Relaxed structures: Fd-3m MgRh2O4(110) on F-43m ZnTe(110)

1 cell of MgRh2O4(110) on 2 of ZnTe(110), with [1-10] along [001]; the film is strained by +0.9% and +0.9% in the plane and −0.8% along its normal. The learned potential PET-MAD placed the film on the substrate, for up to three pairs of terminations. DFT then relaxed up to 6 Å on each side of the interface, with the rest of the substrate held and the rest of the film rigid, and the same atoms of each slab alone.

The interface (16 Mg, 64 O, 32 Rh, 18 Te and 18 Zn atoms), relaxed in r2SCAN+rVV10:
148
Lattice="0 6.0853 0 -8.606 0 0 0 0 56" pbc="T T F"
Te -6.458 4.4 7.006
Te -2.155 4.4 7.006
Zn -4.308 5.62 7.734
Zn -0.005 5.62 7.734
Zn -6.456 3.059 9.267
Zn -2.153 3.059 9.267
Te -4.306 1.528 9.371
Te -0.003 1.528 9.371
Te -6.454 4.547 11.475
Te -2.151 4.547 11.475
Zn -4.302 6.075 11.518
Zn 0.001 6.075 11.518
Te -4.303 1.521 13.641
Te 0 1.521 13.641
Zn -6.455 3.043 13.641
Zn -2.151 3.043 13.641
Zn -4.303 0 15.792
Zn 0 0 15.792
Te -6.455 4.564 15.792
Te -2.151 4.564 15.792
Te -4.303 1.521 17.944
Te 0 1.521 17.944
Zn -6.455 3.043 17.944
Zn -2.151 3.043 17.944
Te -2.14 4.69 19.959
Zn -8.43 6.026 20.046
Zn -4.464 5.95 20.006
Te -6.472 4.36 20.232
Zn -2.084 2.936 21.794
Te -4.396 1.642 22.227
Te -0.194 1.288 22.318
Zn -6.737 2.462 23.39
Zn -4.249 5.649 23.749
Te -2.469 3.883 24.201
Te -6.713 4.987 24.235
Zn -0.636 6.03 24.719
Rh -3.944 1.733 25.073
O -6.078 2.11 25.205
O -2.17 0.854 25.52
O -8.458 0.463 26.523
Rh -6.455 0.527 26.528
Rh -6.409 3.674 26.502
O -4.488 0.625 26.645
Mg -1.016 2.063 26.634
O -8.457 3.635 26.623
Mg -3.14 5.316 26.601
O -4.42 3.787 26.782
O -6.325 2.101 27.879
O -6.601 5.132 27.881
Rh -4.276 2.159 27.962
Rh 0 5.116 27.969
O -2.252 2.143 28.162
O -2.017 5.148 28.163
O -0.082 0.484 29.483
Rh -2.131 0.6 29.499
O -4.192 0.706 29.471
Mg -7.533 2.114 29.48
O -4.187 3.51 29.494
Rh -2.134 3.64 29.514
O -0.085 3.75 29.505
Mg -5.339 5.151 29.453
O -2.223 2.12 30.869
O -2.035 5.161 30.868
Rh -4.28 2.115 30.982
Rh -8.585 5.16 30.98
O -6.337 2.116 31.093
O -6.528 5.163 31.09
O -8.487 0.479 32.477
Rh -6.431 0.597 32.477
O -4.377 0.71 32.478
Mg -1.041 2.114 32.477
O -4.372 3.525 32.476
Rh -6.431 3.641 32.475
O -8.491 3.751 32.475
Mg -3.214 5.161 32.476
O -6.338 2.119 33.859
O -6.526 5.163 33.861
Rh -4.282 2.118 33.971
Rh -8.583 5.157 33.973
O -2.225 2.12 34.081
O -2.034 5.159 34.084
O -0.069 0.482 35.467
Rh -2.128 0.598 35.466
O -4.188 0.708 35.466
Mg -7.517 2.119 35.467
O -4.184 3.522 35.468
Rh -2.128 3.639 35.468
O -0.074 3.752 35.469
Mg -5.344 5.157 35.468
O -2.223 2.12 36.852
O -2.035 5.161 36.85
Rh -4.28 2.115 36.964
Rh -8.585 5.16 36.962
O -6.337 2.116 37.075
O -6.528 5.163 37.072
O -8.487 0.479 38.458
Rh -6.431 0.597 38.459
O -4.377 0.71 38.46
Mg -1.041 2.114 38.459
O -4.372 3.525 38.458
Rh -6.431 3.641 38.457
O -8.491 3.751 38.457
Mg -3.214 5.161 38.458
O -6.338 2.119 39.841
O -6.526 5.163 39.843
Rh -4.282 2.118 39.953
Rh -8.583 5.157 39.955
O -2.225 2.12 40.063
O -2.034 5.159 40.066
O -0.069 0.482 41.449
Rh -2.128 0.598 41.448
O -4.188 0.708 41.448
Mg -7.517 2.119 41.449
O -4.184 3.522 41.45
Rh -2.128 3.639 41.45
Mg -5.344 5.157 41.45
O -0.074 3.752 41.451
O -2.223 2.12 42.833
O -2.035 5.161 42.832
Rh -4.28 2.115 42.946
Rh -8.585 5.16 42.944
O -6.337 2.116 43.057
O -6.528 5.163 43.054
Rh -6.418 0.591 44.44
O -4.38 0.7 44.419
Mg -1.056 2.118 44.412
O -4.381 3.531 44.417
Rh -6.421 3.646 44.438
O -8.485 0.481 44.452
O -8.486 3.757 44.453
Mg -3.244 5.159 44.456
O -6.319 2.119 45.823
O -6.51 5.161 45.828
Rh -4.27 2.117 45.948
Rh -8.563 5.162 45.923
O -2.231 2.12 46.003
O -1.972 5.166 46.005
O -4.103 0.659 47.288
Mg -7.592 2.121 47.26
O -4.096 3.574 47.288
Rh -2.143 0.618 47.403
Rh -2.138 3.622 47.401
O -0.058 3.741 47.442
O -0.059 0.496 47.451
Mg -5.25 5.154 47.507
O -1.914 5.165 48.658
Rh -8.395 5.154 48.812
O -6.554 5.122 48.953

The strained slab of Fd-3m MgRh2O4(110) alone (16 Mg, 64 O and 32 Rh atoms), relaxed in r2SCAN+rVV10:
112
Lattice="0 6.0853 0 -8.606 0 0 0 0 38.4" pbc="T T F"
Rh -4.346 1.277 7.209
O -6.118 2.085 7.461
O -2.513 0.852 7.553
Rh -6.484 0.426 8.486
Mg -1.098 1.919 8.631
O -8.394 0.432 8.715
Rh -6.428 3.622 8.651
Mg -3.219 5.352 8.714
O -8.474 3.545 8.782
O -4.394 3.775 8.878
O -4.6 0.732 9.032
O -6.587 5.124 9.942
Rh -8.604 5.101 10.065
Rh -4.317 2.258 10.213
O -6.263 2.479 10.23
O -2.253 2.159 10.275
O -2.02 5.185 10.264
O -0.077 0.488 11.584
Rh -2.136 0.632 11.628
Mg -7.578 2.164 11.635
Rh -2.13 3.681 11.645
Mg -5.376 5.191 11.579
O -4.199 0.752 11.653
O -4.159 3.618 11.701
O -0.1 3.792 11.654
O -2.23 2.163 13.013
O -2.043 5.205 13.012
Rh -4.287 2.158 13.126
Rh -8.593 5.204 13.124
O -6.344 2.16 13.237
O -6.536 5.206 13.234
O -8.495 0.522 14.62
Rh -6.439 0.64 14.621
O -4.385 0.753 14.622
Mg -1.049 2.158 14.621
O -4.38 3.568 14.62
Rh -6.439 3.684 14.619
O -8.499 3.794 14.619
Mg -3.222 5.205 14.62
O -6.346 2.162 16.003
O -6.533 5.206 16.004
Rh -4.29 2.161 16.115
Rh -8.59 5.2 16.117
O -2.233 2.163 16.225
O -2.041 5.202 16.228
O -0.077 0.525 17.611
Rh -2.136 0.641 17.61
O -4.196 0.752 17.61
Mg -7.525 2.162 17.611
O -4.192 3.565 17.611
Rh -2.136 3.682 17.612
O -0.082 3.796 17.613
Mg -5.352 5.2 17.612
O -2.23 2.163 18.995
O -2.043 5.205 18.994
Rh -4.287 2.158 19.108
Rh -8.593 5.204 19.106
O -6.344 2.16 19.219
O -6.536 5.206 19.216
O -8.495 0.522 20.602
Rh -6.439 0.64 20.603
O -4.385 0.753 20.604
Mg -1.049 2.158 20.603
O -4.38 3.568 20.602
Rh -6.439 3.684 20.601
O -8.499 3.794 20.601
Mg -3.222 5.205 20.602
O -6.346 2.162 21.985
O -6.533 5.206 21.986
Rh -4.29 2.161 22.097
Rh -8.59 5.2 22.099
O -2.233 2.163 22.207
O -2.041 5.202 22.21
O -0.077 0.525 23.593
Rh -2.136 0.641 23.592
O -4.196 0.752 23.592
Mg -7.525 2.162 23.593
O -4.192 3.565 23.593
Rh -2.136 3.682 23.594
O -0.082 3.796 23.595
Mg -5.352 5.2 23.594
O -2.23 2.163 24.977
O -2.043 5.205 24.976
Rh -4.287 2.158 25.09
Rh -8.593 5.204 25.088
O -6.344 2.16 25.201
O -6.536 5.206 25.198
O -8.492 0.525 26.596
Rh -6.426 0.634 26.584
O -4.388 0.743 26.563
Mg -1.063 2.161 26.556
O -4.389 3.574 26.561
Rh -6.428 3.689 26.582
O -8.494 3.801 26.597
Mg -3.251 5.203 26.6
O -6.327 2.162 27.967
O -6.517 5.204 27.972
Rh -4.278 2.16 28.092
O -2.239 2.164 28.147
Rh -8.57 5.205 28.067
O -1.979 5.209 28.149
O -4.111 0.702 29.432
Mg -7.599 2.165 29.404
O -4.104 3.617 29.432
Rh -2.15 0.662 29.547
Rh -2.145 3.665 29.545
O -0.067 0.539 29.595
O -0.066 3.785 29.586
Mg -5.257 5.198 29.651
O -1.922 5.208 30.802
Rh -8.403 5.198 30.956
O -6.562 5.165 31.097

The interface (16 Mg, 64 O, 32 Rh, 18 Te and 18 Zn atoms), relaxed in r2SCAN+rVV10:
148
Lattice="0 6.0853 0 -8.606 0 0 0 0 56" pbc="T T F"
Te -6.458 4.4 7.008
Te -2.155 4.4 7.008
Zn -4.308 5.62 7.737
Zn -0.005 5.62 7.737
Zn -6.456 3.059 9.269
Zn -2.153 3.059 9.269
Te -4.306 1.528 9.374
Te -0.003 1.528 9.374
Te -6.454 4.547 11.477
Te -2.151 4.547 11.477
Zn -4.302 6.075 11.521
Zn 0.001 6.075 11.521
Te -4.303 1.521 13.644
Te 0 1.521 13.644
Zn -6.455 3.043 13.644
Zn -2.151 3.043 13.644
Zn -4.303 0 15.795
Zn 0 0 15.795
Te -6.455 4.564 15.795
Te -2.151 4.564 15.795
Te -4.303 1.521 17.947
Te 0 1.521 17.947
Zn -6.455 3.043 17.947
Zn -2.151 3.043 17.947
Te -6.436 4.587 20.042
Zn -8.598 0.013 20.135
Zn -4.288 0.006 20.103
Te -2.146 4.577 20.077
Zn -6.459 2.966 22.098
Zn -2.071 3.036 22.18
Te -4.281 1.502 22.322
Te -0.014 1.436 22.388
Te -7.573 4.331 24.018
Te -2.374 4.502 24.426
Zn -4.514 0.175 24.674
O -6.043 1.541 25.224
Rh -8.067 2.124 25.205
O -5.977 4.864 25.161
Zn -1.511 0.739 25.33
Mg -5.007 3.17 25.348
O -8.356 0.331 26.411
Rh -1.763 2.993 26.498
Rh -6.251 0.141 26.681
O -4.212 0.11 26.777
O -8.443 3.13 26.801
O -3.819 3.073 26.824
Mg -0.746 0.069 28.132
Rh -4 4.641 28.136
O -1.972 4.55 28.149
O -6.058 1.497 28.184
Rh -3.987 1.59 28.171
O -1.921 1.711 28.178
O -6.092 4.766 28.158
Mg -7.199 3.124 28.269
O -4.111 0.056 29.533
O -3.89 3.134 29.527
Rh -1.841 3.137 29.634
Rh -6.153 0.08 29.662
O -8.203 0.085 29.771
O -8.408 3.136 29.805
O -6.243 1.495 31.149
Rh -8.302 1.611 31.149
O -1.756 1.722 31.148
Mg -5.085 3.132 31.149
Mg -2.912 0.085 31.15
O -1.752 4.535 31.15
Rh -8.302 4.652 31.15
O -6.248 4.765 31.151
O -8.209 0.089 32.533
O -8.396 3.133 32.534
Rh -6.153 0.088 32.645
Rh -1.847 3.128 32.647
O -4.096 0.091 32.755
O -3.904 3.13 32.757
Mg -0.782 0.089 34.14
O -6.055 1.492 34.141
Rh -3.999 1.61 34.141
O -1.945 1.723 34.142
Mg -7.215 3.127 34.141
O -1.94 4.538 34.14
Rh -3.999 4.654 34.14
O -6.059 4.764 34.139
O -4.093 0.091 35.525
O -3.906 3.132 35.524
Rh -6.15 0.085 35.638
Rh -1.85 3.131 35.636
O -8.207 0.087 35.748
O -8.399 3.133 35.746
Mg -2.912 0.085 37.132
O -6.243 1.495 37.132
Rh -8.302 1.611 37.131
O -1.756 1.722 37.13
Mg -5.085 3.132 37.131
O -1.752 4.535 37.132
Rh -8.302 4.652 37.132
O -6.248 4.765 37.133
O -8.209 0.089 38.515
O -8.396 3.133 38.516
Rh -6.153 0.088 38.627
Rh -1.847 3.128 38.629
O -4.096 0.091 38.737
O -3.904 3.13 38.739
Mg -0.782 0.089 40.122
O -6.055 1.492 40.123
Rh -3.999 1.61 40.123
O -1.945 1.723 40.124
Mg -7.215 3.127 40.123
O -1.94 4.538 40.123
Rh -3.999 4.654 40.122
O -6.059 4.764 40.121
O -4.093 0.091 41.507
O -3.906 3.132 41.506
Rh -6.15 0.085 41.62
Rh -1.85 3.131 41.618
O -8.207 0.087 41.73
O -8.399 3.133 41.728
Mg -2.912 0.085 43.114
O -6.243 1.495 43.113
Rh -8.302 1.611 43.113
O -1.756 1.722 43.112
Mg -5.085 3.132 43.113
O -1.752 4.535 43.114
Rh -8.302 4.652 43.114
O -6.248 4.765 43.115
O -8.21 0.094 44.472
O -8.389 3.132 44.496
Rh -6.152 0.105 44.603
Rh -1.844 3.129 44.624
O -4.113 0.092 44.685
O -3.888 3.13 44.706
Mg -0.851 0.102 46.001
O -6.037 1.589 46.013
Rh -4.017 1.623 46.096
O -1.97 1.714 46.111
Mg -7.226 3.162 46.146
O -1.971 4.544 46.104
Rh -4.017 4.646 46.094
O -6.064 4.811 46.1
O -3.852 3.129 47.397
Rh -6.302 0.065 47.546
O -4.21 0.074 47.46
O -8.198 0.237 47.514
Rh -1.846 3.085 47.671
O -8.451 3.302 47.667
Mg -2.742 0.077 48.722
Rh -8.355 4.901 48.697
O -1.905 1.726 48.949
O -1.72 4.567 48.997

The strained slab of Fd-3m MgRh2O4(110) alone (16 Mg, 64 O and 32 Rh atoms), relaxed in r2SCAN+rVV10:
112
Lattice="0 6.0853 0 -8.606 0 0 0 0 38.4" pbc="T T F"
O -6.287 1.418 7.214
O -6.11 4.667 7.407
Mg -5.229 3.008 7.548
Rh -8.041 2.086 7.821
Rh -6.157 6.073 8.641
O -8.105 0.366 8.677
Rh -1.716 3.122 8.746
O -3.796 3.075 8.845
O -4.175 0.067 8.938
O -8.47 3.532 8.909
Mg -0.745 0.099 10.193
O -6.003 1.49 10.208
Rh -3.975 1.585 10.226
O -1.913 1.75 10.21
O -6.026 4.743 10.235
Rh -3.979 4.653 10.228
Mg -7.146 3.134 10.346
O -1.969 4.64 10.348
O -4.107 0.064 11.612
O -3.874 3.117 11.618
Rh -6.146 0.081 11.708
Rh -1.838 3.138 11.722
O -8.199 0.081 11.836
O -8.394 3.119 11.864
Mg -2.903 0.076 13.216
O -6.234 1.486 13.216
Rh -8.293 1.602 13.215
O -1.746 1.712 13.214
Mg -5.075 3.123 13.215
O -1.742 4.526 13.216
Rh -8.293 4.643 13.216
O -6.238 4.756 13.217
O -8.199 0.08 14.599
O -8.387 3.124 14.6
Rh -6.143 0.079 14.711
Rh -1.838 3.119 14.713
O -4.087 0.081 14.821
O -3.895 3.12 14.823
Mg -0.772 0.08 16.206
O -6.045 1.483 16.207
Rh -3.99 1.601 16.207
O -1.935 1.714 16.208
Mg -7.206 3.118 16.207
O -1.931 4.529 16.206
Rh -3.99 4.645 16.206
O -6.049 4.755 16.206
O -4.084 0.082 17.591
O -3.896 3.123 17.59
Rh -6.141 0.076 17.704
Rh -1.84 3.122 17.702
O -8.198 0.078 17.814
O -8.389 3.124 17.812
Mg -2.903 0.076 19.198
O -6.234 1.486 19.198
Rh -8.293 1.602 19.197
O -1.746 1.712 19.197
Mg -5.075 3.123 19.197
O -1.742 4.526 19.198
Rh -8.293 4.643 19.198
O -6.238 4.756 19.199
O -8.199 0.08 20.581
O -8.387 3.124 20.582
Rh -6.143 0.079 20.693
Rh -1.838 3.119 20.695
O -4.087 0.081 20.803
O -3.895 3.12 20.805
Mg -0.772 0.08 22.188
O -6.045 1.483 22.189
Rh -3.99 1.601 22.189
O -1.935 1.714 22.19
Mg -7.206 3.118 22.189
O -1.931 4.529 22.189
Rh -3.99 4.645 22.188
O -6.049 4.755 22.188
O -4.084 0.082 23.573
O -3.896 3.123 23.572
Rh -6.141 0.076 23.686
Rh -1.84 3.122 23.684
O -8.198 0.078 23.796
O -8.389 3.124 23.794
Mg -2.903 0.076 25.18
O -6.234 1.486 25.18
Rh -8.293 1.602 25.179
O -1.746 1.712 25.179
Mg -5.075 3.123 25.179
O -1.742 4.526 25.18
Rh -8.293 4.643 25.18
O -6.238 4.756 25.181
O -8.201 0.085 26.538
O -8.38 3.123 26.562
Rh -6.142 0.096 26.67
Rh -1.835 3.12 26.69
O -4.103 0.083 26.751
O -3.879 3.121 26.772
Mg -0.842 0.092 28.067
O -6.028 1.58 28.078
Rh -4.008 1.614 28.162
O -1.96 1.705 28.177
Mg -7.216 3.153 28.212
O -1.961 4.535 28.17
Rh -4.007 4.637 28.161
O -6.055 4.801 28.166
O -4.201 0.065 29.526
O -3.842 3.12 29.463
Rh -6.292 0.055 29.612
O -8.189 0.228 29.58
Rh -1.836 3.076 29.737
O -8.442 3.293 29.733
Mg -2.732 0.068 30.788
Rh -8.346 4.892 30.763
O -1.895 1.717 31.015
O -1.71 4.558 31.063

The interface (16 Mg, 64 O, 32 Rh, 18 Te and 18 Zn atoms), relaxed in r2SCAN+rVV10:
148
Lattice="0 6.0853 0 -8.606 0 0 0 0 57.6" pbc="T T F"
Te -6.458 4.4 7.28
Te -2.155 4.4 7.28
Zn -4.308 5.62 8.008
Zn -0.005 5.62 8.008
Zn -6.456 3.059 9.541
Zn -2.153 3.059 9.541
Te -4.306 1.528 9.646
Te -0.003 1.528 9.646
Te -6.454 4.547 11.749
Te -2.151 4.547 11.749
Zn -4.302 6.075 11.793
Zn 0.001 6.075 11.793
Te -4.303 1.521 13.916
Te 0 1.521 13.916
Zn -6.455 3.043 13.916
Zn -2.151 3.043 13.916
Zn -4.303 0 16.067
Zn 0 0 16.067
Te -6.455 4.564 16.067
Te -2.151 4.564 16.067
Te -4.303 1.521 18.218
Te 0 1.521 18.218
Zn -6.455 3.043 18.218
Zn -2.151 3.043 18.218
Te -2.164 4.573 20.334
Zn -8.575 6.044 20.324
Zn -4.303 0.058 20.425
Te -6.407 4.568 20.386
Te -8.493 1.635 22.37
Zn -2.179 2.929 22.419
Zn -6.348 3.174 22.63
Te -4.34 1.474 22.677
Zn -8.377 5.776 23.989
Te -2.062 4.725 24.272
Zn -4.387 6.023 24.918
Te -6.489 4.409 24.975
Rh -1.575 3.174 26.203
O -3.497 0.209 26.547
O -3.499 3.182 26.55
O -1.436 4.546 27.748
Rh -3.579 1.704 27.834
Rh -3.557 4.742 27.827
O -5.562 1.618 27.943
O -1.462 1.791 27.858
Mg -6.554 3.234 28.045
O -5.522 4.828 28.02
Mg -0.542 0.138 28.102
O -3.619 0.174 29.227
O -3.443 3.234 29.231
Rh -5.68 0.202 29.323
Rh -1.403 3.229 29.306
O -7.738 0.209 29.44
O -7.956 3.253 29.431
Mg -2.491 0.209 30.847
O -5.818 1.639 30.835
Rh -7.86 1.737 30.824
O -1.317 1.845 30.819
Mg -4.643 3.259 30.811
O -1.315 4.665 30.799
Rh -7.858 4.774 30.824
O -5.815 4.879 30.849
O -7.775 0.217 32.2
O -7.963 3.261 32.201
Rh -5.719 0.216 32.312
Rh -1.414 3.256 32.314
O -3.662 0.219 32.422
O -3.471 3.258 32.424
Mg -0.348 0.217 33.807
O -5.621 1.62 33.808
Rh -3.566 1.738 33.808
O -1.511 1.851 33.809
Mg -6.781 3.256 33.808
O -1.506 4.666 33.807
Rh -3.566 4.782 33.807
O -5.625 4.892 33.806
O -3.66 0.219 35.192
O -3.472 3.26 35.191
Rh -5.717 0.213 35.305
Rh -1.416 3.259 35.303
O -7.774 0.215 35.415
O -7.965 3.261 35.413
Mg -2.478 0.213 36.799
O -5.809 1.623 36.798
Rh -7.868 1.739 36.798
O -1.322 1.85 36.797
Mg -4.651 3.26 36.798
O -1.318 4.663 36.799
Rh -7.869 4.78 36.799
O -5.814 4.894 36.8
O -7.775 0.217 38.182
O -7.963 3.261 38.183
Rh -5.719 0.216 38.294
Rh -1.414 3.256 38.296
O -3.662 0.219 38.404
O -3.471 3.258 38.406
Mg -0.348 0.217 39.789
O -5.621 1.62 39.79
Rh -3.566 1.738 39.79
O -1.511 1.851 39.791
Mg -6.781 3.256 39.79
O -1.506 4.666 39.789
Rh -3.566 4.782 39.789
O -5.625 4.892 39.788
O -3.66 0.219 41.174
O -3.472 3.26 41.173
Rh -5.717 0.213 41.287
Rh -1.416 3.259 41.285
O -7.774 0.215 41.397
O -7.965 3.261 41.395
Mg -2.478 0.213 42.781
O -5.809 1.623 42.781
Rh -7.868 1.739 42.78
O -1.322 1.85 42.78
Mg -4.651 3.26 42.78
O -1.318 4.663 42.781
Rh -7.869 4.78 42.781
O -5.814 4.894 42.782
O -7.775 0.217 44.164
O -7.963 3.261 44.165
Rh -5.719 0.216 44.276
Rh -1.414 3.256 44.278
O -3.662 0.219 44.386
O -3.471 3.258 44.388
Mg -0.302 0.215 45.748
Mg -6.814 3.259 45.749
O -5.636 1.625 45.794
Rh -3.568 1.737 45.764
O -1.516 1.817 45.769
O -1.518 4.698 45.763
Rh -3.57 4.783 45.762
O -5.638 4.895 45.796
O -3.675 0.218 47.149
O -3.458 3.261 47.156
Rh -5.727 0.218 47.295
Rh -1.385 3.261 47.273
O -7.787 0.221 47.387
O -7.94 3.263 47.376
Mg -2.083 0.224 48.259
Mg -4.877 3.266 48.474
O -1.238 1.851 48.659
O -1.237 4.68 48.653
O -5.751 1.583 48.821
Rh -7.871 1.772 48.818
Rh -7.871 4.754 48.819
O -5.752 4.946 48.826
O -7.707 3.264 50.007
O -7.745 0.224 50.118
Rh -5.831 0.22 50.341

The strained slab of Fd-3m MgRh2O4(110) alone (16 Mg, 64 O and 32 Rh atoms), relaxed in r2SCAN+rVV10:
112
Lattice="0 6.0853 0 -8.606 0 0 0 0 38.4" pbc="T T F"
Rh -1.594 3.26 7.073
O -3.473 3.264 7.388
O -3.356 0.221 7.502
Rh -3.557 1.722 8.676
O -1.445 1.892 8.715
O -1.446 4.637 8.72
Rh -3.557 4.805 8.676
O -5.524 1.641 8.844
O -5.524 4.888 8.841
Mg -0.555 0.222 9.018
Mg -6.433 3.265 9.17
O -3.609 0.221 10.106
O -3.46 3.264 10.115
Rh -5.669 0.22 10.207
Rh -1.411 3.262 10.207
O -7.732 0.219 10.344
O -7.966 3.262 10.354
Mg -2.485 0.217 11.738
O -5.801 1.649 11.732
Rh -7.853 1.741 11.732
O -1.309 1.847 11.718
Mg -4.598 3.261 11.736
O -1.31 4.672 11.722
Rh -7.854 4.783 11.732
O -5.801 4.874 11.729
O -7.758 0.219 13.105
O -7.946 3.263 13.106
Rh -5.702 0.218 13.217
Rh -1.397 3.257 13.219
O -3.645 0.22 13.327
O -3.454 3.259 13.33
Mg -0.331 0.219 14.713
O -5.604 1.622 14.713
Rh -3.548 1.739 14.713
O -1.494 1.852 14.714
Mg -6.764 3.257 14.713
O -1.489 4.668 14.713
Rh -3.548 4.783 14.712
O -5.608 4.894 14.712
O -3.643 0.22 16.097
O -3.455 3.261 16.096
Rh -5.7 0.215 16.21
Rh -1.399 3.261 16.208
O -7.757 0.217 16.321
O -7.948 3.263 16.318
Mg -2.461 0.214 17.704
O -5.792 1.625 17.704
Rh -7.851 1.741 17.703
O -1.305 1.851 17.703
Mg -4.634 3.261 17.704
O -1.301 4.665 17.704
Rh -7.851 4.782 17.704
O -5.797 4.895 17.706
O -7.758 0.219 19.087
O -7.946 3.263 19.088
Rh -5.702 0.218 19.199
Rh -1.397 3.257 19.201
O -3.645 0.22 19.309
O -3.454 3.259 19.312
Mg -0.331 0.219 20.695
O -5.604 1.622 20.695
Rh -3.548 1.739 20.695
O -1.494 1.852 20.697
Mg -6.764 3.257 20.696
O -1.489 4.668 20.695
Rh -3.548 4.783 20.694
O -5.608 4.894 20.694
O -3.643 0.22 22.079
O -3.455 3.261 22.078
Rh -5.7 0.215 22.192
Rh -1.399 3.261 22.19
O -7.757 0.217 22.303
O -7.948 3.263 22.3
Mg -2.461 0.214 23.687
O -5.792 1.625 23.686
Rh -7.851 1.741 23.685
O -1.305 1.851 23.685
Mg -4.634 3.261 23.686
O -1.301 4.665 23.686
Rh -7.851 4.782 23.686
O -5.797 4.895 23.688
O -7.758 0.219 25.069
O -7.946 3.263 25.07
Rh -5.702 0.218 25.181
Rh -1.397 3.257 25.183
O -3.645 0.22 25.291
O -3.454 3.259 25.294
Mg -0.284 0.217 26.653
O -5.619 1.626 26.699
Rh -3.551 1.739 26.669
O -1.498 1.818 26.674
Mg -6.797 3.26 26.654
O -1.501 4.699 26.669
Rh -3.553 4.785 26.668
O -5.621 4.896 26.701
O -3.658 0.22 28.054
O -3.441 3.263 28.061
Rh -5.71 0.22 28.2
Rh -1.368 3.263 28.179
O -7.769 0.223 28.293
O -7.923 3.265 28.281
Mg -2.065 0.225 29.164
Mg -4.86 3.268 29.38
O -1.22 1.852 29.565
O -1.22 4.681 29.558
O -5.734 1.585 29.726
Rh -7.854 1.774 29.723
Rh -7.854 4.756 29.724
O -5.734 4.947 29.732
O -7.69 3.265 30.912
O -7.728 0.225 31.023
Rh -5.814 0.222 31.247
